Relaxed structures from a DFT study of these cases:
- P in place of one Ni atom in the top plane of the Ni-terminated δ-Ni2Si(100) surface; axes b < a < c
- P in place of one Ni atom 0.7 Å below the Ni-terminated δ-Ni2Si(100) surface; axes b < a < c
- P in place of one Ni atom 3.8 Å below the Ni-terminated δ-Ni2Si(100) surface; axes b < a < c
- P in place of one Ni atom 4.4 Å below the Ni-terminated δ-Ni2Si(100) surface; axes b < a < c

They can include metastable forms, forms that only their symmetry keeps from distorting, and reference structures, such as a clean host or a free molecule. Many lattices were held, and may come from another functional. Learned potentials proposed many of the starting structures, and made any amorphous part.

A slab (39 Ni, 1 P and 20 Si atoms), relaxed in rev-vdW-DF2 with the first 24 atoms held:
60
Lattice="7.9554 0 0 -3.4654 6.5672 0 0 0 25.6" pbc="T T F"
Ni 0.833 1.489 5.5
Ni -0.9 4.773 5.5
Ni 3.056 2.662 6.145
Ni 1.323 5.945 6.145
Si 6.811 0.446 6.372
Si 5.078 3.729 6.372
Si 2.833 0.446 6.732
Si 1.101 3.729 6.732
Ni -0.922 2.662 6.958
Ni -2.655 5.945 6.958
Ni 4.811 1.489 7.603
Ni 3.078 4.773 7.603
Ni 1.412 1.794 8.006
Ni -0.321 5.078 8.006
Ni 7.145 0.622 8.652
Ni 5.412 3.905 8.652
Si 3.39 2.838 8.878
Si 1.657 6.122 8.878
Si -0.588 2.838 9.238
Si -2.321 6.122 9.238
Ni 3.167 0.622 9.464
Ni 1.434 3.905 9.464
Ni 5.39 1.794 10.109
Ni 3.657 5.078 10.109
Ni 0.819 1.481 10.529
Ni -0.914 4.765 10.529
Ni 3.054 2.656 11.145
Ni 1.317 5.949 11.145
Si 6.808 0.446 11.395
Si 5.077 3.728 11.395
Si 2.819 0.44 11.742
Si 1.089 3.725 11.734
Ni -0.92 2.663 12.015
Ni -2.659 5.944 12.019
Ni 4.803 1.486 12.6
Ni 3.059 4.764 12.579
Ni 1.405 1.799 13.026
Ni -0.322 5.071 13.026
Ni 7.153 0.646 13.677
Ni 5.436 3.9 13.677
Si 3.392 2.852 13.883
Si 1.668 6.117 13.883
Si -0.591 2.838 14.317
Si -2.329 6.119 14.308
Ni 3.159 0.618 14.41
Ni 1.429 3.904 14.493
Ni 3.639 5.07 15
Ni 5.35 1.775 15.102
Ni 0.904 1.548 15.576
Ni -0.811 4.801 15.575
Ni 3.113 2.599 16.16
Ni 1.302 6.031 16.16
Si 6.863 0.393 16.461
Si 5.063 3.804 16.46
Si 2.755 0.406 16.678
Ni -0.964 2.642 16.784
Si 1.116 3.738 16.812
Ni -2.647 5.951 16.821
Ni 3.09 4.78 17.346
P 4.852 1.514 17.437

A slab (39 Ni, 1 P and 20 Si atoms), relaxed in rev-vdW-DF2 with the first 24 atoms held:
60
Lattice="7.9554 0 0 -3.4654 6.5672 0 0 0 25.6" pbc="T T F"
Ni 0.833 1.489 5.5
Ni -0.9 4.773 5.5
Ni 3.056 2.662 6.145
Ni 1.323 5.945 6.145
Si 6.811 0.446 6.372
Si 5.078 3.729 6.372
Si 2.833 0.446 6.732
Si 1.101 3.729 6.732
Ni -0.922 2.662 6.958
Ni -2.655 5.945 6.958
Ni 4.811 1.489 7.603
Ni 3.078 4.773 7.603
Ni 1.412 1.794 8.006
Ni -0.321 5.078 8.006
Ni 7.145 0.622 8.652
Ni 5.412 3.905 8.652
Si 3.39 2.838 8.878
Si 1.657 6.122 8.878
Si -0.588 2.838 9.238
Si -2.321 6.122 9.238
Ni 3.167 0.622 9.464
Ni 1.434 3.905 9.464
Ni 5.39 1.794 10.109
Ni 3.657 5.078 10.109
Ni 0.826 1.486 10.531
Ni -0.912 4.768 10.533
Ni 3.056 2.658 11.14
Ni 1.328 5.946 11.143
Si 6.816 0.449 11.367
Si 5.075 3.728 11.402
Si 2.831 0.441 11.745
Si 1.095 3.725 11.744
Ni -0.921 2.674 12.012
Ni -2.648 5.944 12.023
Ni 4.803 1.488 12.598
Ni 3.064 4.755 12.586
Ni 1.409 1.786 13.031
Ni -0.312 5.083 13.025
Ni 7.149 0.635 13.601
Ni 5.43 3.914 13.7
Si 3.392 2.84 13.887
Si 1.663 6.111 13.919
Si -0.599 2.82 14.312
Si -2.335 6.153 14.337
Ni 3.172 0.622 14.459
Ni 1.419 3.878 14.489
Ni 3.611 5.162 15.026
Ni 5.444 1.674 15.124
Ni -0.76 4.845 15.508
Ni 0.788 1.536 15.624
Ni 3.013 2.567 16.12
Si 5.009 3.666 16.104
Ni 1.405 5.937 16.207
Si 6.827 0.448 16.698
Si 2.912 0.407 16.764
Ni -0.973 2.786 16.931
Si 1.184 3.742 16.872
Ni -2.558 5.943 16.855
Ni 3.327 4.664 17.444
P 5.568 4.191 18.21

A slab (39 Ni, 1 P and 20 Si atoms), relaxed in rev-vdW-DF2 with the first 24 atoms held:
60
Lattice="7.9554 0 0 -3.4654 6.5672 0 0 0 25.6" pbc="T T F"
Ni 0.833 1.489 5.5
Ni -0.9 4.773 5.5
Ni 3.056 2.662 6.145
Ni 1.323 5.945 6.145
Si 6.811 0.446 6.372
Si 5.078 3.729 6.372
Si 2.833 0.446 6.732
Si 1.101 3.729 6.732
Ni -0.922 2.662 6.958
Ni -2.655 5.945 6.958
Ni 4.811 1.489 7.603
Ni 3.078 4.773 7.603
Ni 1.412 1.794 8.006
Ni -0.321 5.078 8.006
Ni 7.145 0.622 8.652
Ni 5.412 3.905 8.652
Si 3.39 2.838 8.878
Si 1.657 6.122 8.878
Si -0.588 2.838 9.238
Si -2.321 6.122 9.238
Ni 3.167 0.622 9.464
Ni 1.434 3.905 9.464
Ni 5.39 1.794 10.109
Ni 3.657 5.078 10.109
Ni 0.843 1.513 10.534
Ni -0.875 4.767 10.534
Ni 3.074 2.665 11.147
Ni 1.336 5.957 11.147
Si 6.815 0.465 11.366
Si 5.098 3.721 11.366
Si 1.115 3.737 11.737
Si 2.849 0.454 11.763
Ni -2.641 5.952 11.896
Ni -0.891 2.677 12.027
Ni 4.812 1.489 12.603
Ni 3.082 4.775 12.592
Ni 1.45 1.84 13.078
Ni -0.261 5.084 13.079
Ni 7.185 0.657 13.62
Ni 5.465 3.918 13.619
Si 3.443 2.876 13.943
Si 1.718 6.144 13.944
Si -2.269 6.149 14.108
Si -0.535 2.866 14.344
Ni 3.201 0.639 14.533
Ni 1.456 3.916 14.564
Ni 5.426 1.815 15.024
Ni 3.734 5.118 15.019
Ni 0.924 1.246 15.673
Ni -1.05 4.984 15.673
Ni 3.06 2.718 16.186
Ni 1.37 5.917 16.186
Si 6.805 0.49 16.625
Si 5.112 3.698 16.629
Ni -0.814 2.719 16.663
Si 2.982 0.524 16.874
Si 1.193 3.777 16.906
Ni 4.922 1.546 17.429
Ni 3.334 4.908 17.435
P -2.525 6.014 17.383

A slab (39 Ni, 1 P and 20 Si atoms), relaxed in rev-vdW-DF2 with the first 24 atoms held:
60
Lattice="7.9554 0 0 -3.4654 6.5672 0 0 0 25.6" pbc="T T F"
Ni 0.833 1.489 5.5
Ni -0.9 4.773 5.5
Ni 3.056 2.662 6.145
Ni 1.323 5.945 6.145
Si 6.811 0.446 6.372
Si 5.078 3.729 6.372
Si 2.833 0.446 6.732
Si 1.101 3.729 6.732
Ni -0.922 2.662 6.958
Ni -2.655 5.945 6.958
Ni 4.811 1.489 7.603
Ni 3.078 4.773 7.603
Ni 1.412 1.794 8.006
Ni -0.321 5.078 8.006
Ni 7.145 0.622 8.652
Ni 5.412 3.905 8.652
Si 3.39 2.838 8.878
Si 1.657 6.122 8.878
Si -0.588 2.838 9.238
Si -2.321 6.122 9.238
Ni 3.167 0.622 9.464
Ni 1.434 3.905 9.464
Ni 5.39 1.794 10.109
Ni 3.657 5.078 10.109
Ni 0.835 1.502 10.532
Ni -0.889 4.767 10.529
Ni 1.331 5.949 11.134
Ni 3.066 2.666 11.155
Si 6.816 0.457 11.373
Si 5.089 3.726 11.372
Si 2.844 0.449 11.747
Si 1.109 3.737 11.749
Ni -0.903 2.675 12.019
Ni -2.64 5.951 11.951
Ni 4.813 1.463 12.605
Ni 3.069 4.79 12.596
Ni 1.426 1.803 13.044
Ni -0.297 5.093 13.045
Ni 7.166 0.641 13.626
Ni 5.437 3.907 13.621
Si 3.42 2.855 13.879
Si 1.693 6.141 13.974
Si -2.311 6.114 14.214
Si -0.588 2.86 14.338
Ni 3.151 0.621 14.517
Ni 1.438 3.919 14.492
Ni 5.415 1.79 15.051
Ni 3.728 5.114 15.059
Ni 0.876 1.435 15.509
Ni -0.987 4.835 15.615
Ni 3.035 2.705 16.091
Ni 1.187 5.915 16.211
Si 6.701 0.344 16.596
Si 5.064 3.755 16.623
Si 2.752 0.542 16.841
Ni -0.87 2.656 16.825
Si 1.121 3.744 16.845
Ni 4.78 1.541 17.38
Ni 3.124 4.771 17.4
P 0.517 1.078 17.82

A slab (39 Ni, 1 P and 20 Si atoms), relaxed in rev-vdW-DF2 with the first 24 atoms held:
60
Lattice="7.9554 0 0 -3.4654 6.5672 0 0 0 25.6" pbc="T T F"
Ni 0.833 1.489 5.5
Ni -0.9 4.773 5.5
Ni 3.056 2.662 6.145
Ni 1.323 5.945 6.145
Si 6.811 0.446 6.372
Si 5.078 3.729 6.372
Si 2.833 0.446 6.732
Si 1.101 3.729 6.732
Ni -0.922 2.662 6.958
Ni -2.655 5.945 6.958
Ni 4.811 1.489 7.603
Ni 3.078 4.773 7.603
Ni 1.412 1.794 8.006
Ni -0.321 5.078 8.006
Ni 7.145 0.622 8.652
Ni 5.412 3.905 8.652
Si 3.39 2.838 8.878
Si 1.657 6.122 8.878
Si -0.588 2.838 9.238
Si -2.321 6.122 9.238
Ni 3.167 0.622 9.464
Ni 1.434 3.905 9.464
Ni 5.39 1.794 10.109
Ni 3.657 5.078 10.109
Ni 0.847 1.496 10.509
Ni -0.948 4.747 10.54
Ni 3.064 2.667 11.149
Ni 1.298 5.933 11.147
Si 6.801 0.44 11.344
Si 5.079 3.73 11.551
Si 2.81 0.433 11.737
Si 1.077 3.718 11.737
Ni -0.925 2.638 11.987
Ni -2.677 5.957 11.987
Ni 4.787 1.493 12.571
Ni 3.067 4.752 12.571
Ni 1.384 1.78 13.015
Ni -0.416 5.029 13.011
Ni 7.129 0.614 13.606
Si 3.434 2.862 13.843
Si 1.617 6.102 13.84
Si -0.62 2.822 14.251
Si -2.353 6.105 14.251
Ni 3.13 0.644 14.44
Ni 1.432 3.863 14.439
Ni 5.381 1.725 15.003
Ni 3.594 5.111 15.003
Ni -0.717 4.87 15.456
Ni 0.792 1.468 15.629
P 5.294 3.843 15.554
Ni 1.356 5.963 16.078
Ni 3.134 2.704 16.165
Si 2.814 0.438 16.767
Si 6.839 0.461 16.81
Ni -1.087 2.793 16.82
Si 1.082 3.719 16.767
Ni -2.64 5.736 16.82
Ni 4.814 1.388 17.479
Ni 2.997 4.832 17.48
Si 4.809 3.586 17.929

A slab (39 Ni, 1 P and 20 Si atoms), relaxed in rev-vdW-DF2 with the first 24 atoms held:
60
Lattice="7.9554 0 0 -3.4654 6.5672 0 0 0 25.6" pbc="T T F"
Ni 0.833 1.489 5.5
Ni -0.9 4.773 5.5
Ni 3.056 2.662 6.145
Ni 1.323 5.945 6.145
Si 6.811 0.446 6.372
Si 5.078 3.729 6.372
Si 2.833 0.446 6.732
Si 1.101 3.729 6.732
Ni -0.922 2.662 6.958
Ni -2.655 5.945 6.958
Ni 4.811 1.489 7.603
Ni 3.078 4.773 7.603
Ni 1.412 1.794 8.006
Ni -0.321 5.078 8.006
Ni 7.145 0.622 8.652
Ni 5.412 3.905 8.652
Si 3.39 2.838 8.878
Si 1.657 6.122 8.878
Si -0.588 2.838 9.238
Si -2.321 6.122 9.238
Ni 3.167 0.622 9.464
Ni 1.434 3.905 9.464
Ni 5.39 1.794 10.109
Ni 3.657 5.078 10.109
Ni 0.802 1.472 10.543
Ni -0.904 4.77 10.568
Ni 3.043 2.656 11.122
Ni 1.338 5.954 11.104
Si 6.81 0.446 11.379
Si 5.046 3.713 11.391
Si 2.828 0.452 11.751
Si 1.103 3.722 11.751
Ni -0.929 2.67 12.079
Ni -2.652 5.935 12.079
Ni 4.763 1.453 12.612
Ni 3.021 4.754 12.612
Ni 1.375 1.775 13.035
P -0.649 4.906 13.233
Ni 7.122 0.61 13.632
Ni 5.36 3.878 13.688
Si 3.309 2.796 13.953
Si 1.717 6.153 13.995
Ni 3.06 0.493 14.418
Ni 1.268 3.89 14.417
Si -0.754 2.662 14.512
Si -2.56 6.084 14.512
Ni 5.206 1.726 15.099
Ni 3.496 4.966 15.098
Ni 0.858 1.503 15.64
Ni -0.938 4.753 15.586
Ni 2.972 2.619 16.178
Ni 1.218 5.891 16.176
Si 2.74 0.4 16.805
Ni -1.045 2.594 16.829
Si 1.009 3.68 16.805
Ni -2.78 5.882 16.828
Si 6.636 0.354 17.026
Si 4.9 3.635 16.975
Ni 4.685 1.415 17.51
Ni 2.946 4.712 17.51
